Relaxed point defects in Cu2CdIn2Se5 (C2221)

Each is one defect in a periodic cell, named by the atoms that it adds and removes. Nearby atoms may have rearranged, and its site needn't be the most stable one. Unless it was free, the lattice is the bulk crystal's, which may come from another functional.

One Cu vacancy (Cd8Cu15In16Se40), relaxed in r2SCAN:
79
Lattice="11.7279 0 0 -5.864 0 -11.7079 8.7959 14.7826 17.5618" pbc="T T T"
Cu -2.93 1.433 -7.315
Cu 2.943 1.428 -7.322
Se -1.476 2.883 -6.012
Se 4.391 2.879 -6.014
Se 1.634 0 -5.853
In -0.003 1.439 -4.388
In 5.867 1.439 -4.388
In 2.932 4.35 -4.388
In 8.796 4.366 -4.388
Se 4.231 -0.001 -2.923
Se 1.473 2.878 -2.762
Se 7.341 2.883 -2.764
Se -1.371 5.77 -2.839
Se 4.492 5.751 -2.837
Cu 2.922 1.427 -1.454
Cu 8.795 1.433 -1.461
Cu -0.009 4.299 -1.472
Cu 5.863 4.291 -1.46
Cd 2.929 7.394 -1.461
Cd 8.746 7.427 -1.503
Se 4.385 2.877 -0.159
Se 10.257 2.875 -0.161
Se 1.367 5.748 -0.086
Se 7.241 5.749 -0.088
Se 4.301 9.041 0.096
Se 10.173 9.032 0.075
Cu 8.794 10.492 1.438
In 5.864 1.437 1.465
In 11.728 1.424 1.465
In 2.927 4.346 1.468
In 8.801 4.346 1.463
Cd 5.864 7.4 1.465
Cd 11.728 7.414 1.466
Cu 2.934 10.492 1.493
Se 7.428 9.041 2.834
Se 4.414 11.907 2.782
Se 10.265 11.896 2.76
Se 1.556 9.031 2.856
Se 4.489 5.748 3.018
Se 10.362 5.747 3.017
Se 7.343 2.876 3.09
Se 13.199 2.874 3.093
Cu 5.866 4.292 4.392
Cu 11.738 4.298 4.403
Cd 2.984 7.425 4.434
Cd 8.8 7.394 4.391
In 5.839 10.394 4.418
In 11.749 10.477 4.418
In 2.895 13.298 4.423
In 8.79 13.32 4.394
Se 7.236 5.751 5.768
Se 13.1 5.77 5.77
Se 10.172 9.035 5.94
Se 4.563 14.763 5.857
Se 10.426 14.777 5.854
Se 4.266 9.091 5.987
Se 7.31 11.901 6.021
Se 13.22 11.855 6.043
Cd 5.832 7.44 7.271
Cu 8.796 10.492 7.32
Cu 11.761 13.311 7.268
Cd 11.76 7.44 7.368
Cu 5.832 13.31 7.371
Se 4.373 11.855 8.597
Se 10.284 11.902 8.618
Se 7.42 9.035 8.699
Se 13.326 9.091 8.652
Se 7.167 14.776 8.786
Se 13.03 14.764 8.782
In 11.755 10.395 10.221
In 5.845 10.477 10.222
In 8.803 13.32 10.245
In 14.698 13.299 10.217
Se 16.291 14.779 11.71
Se 7.328 11.896 11.88
Se 13.179 11.908 11.857
Cu 11.728 13.339 13.173
Cu 17.592 13.337 13.174
Se 18.894 14.779 14.638
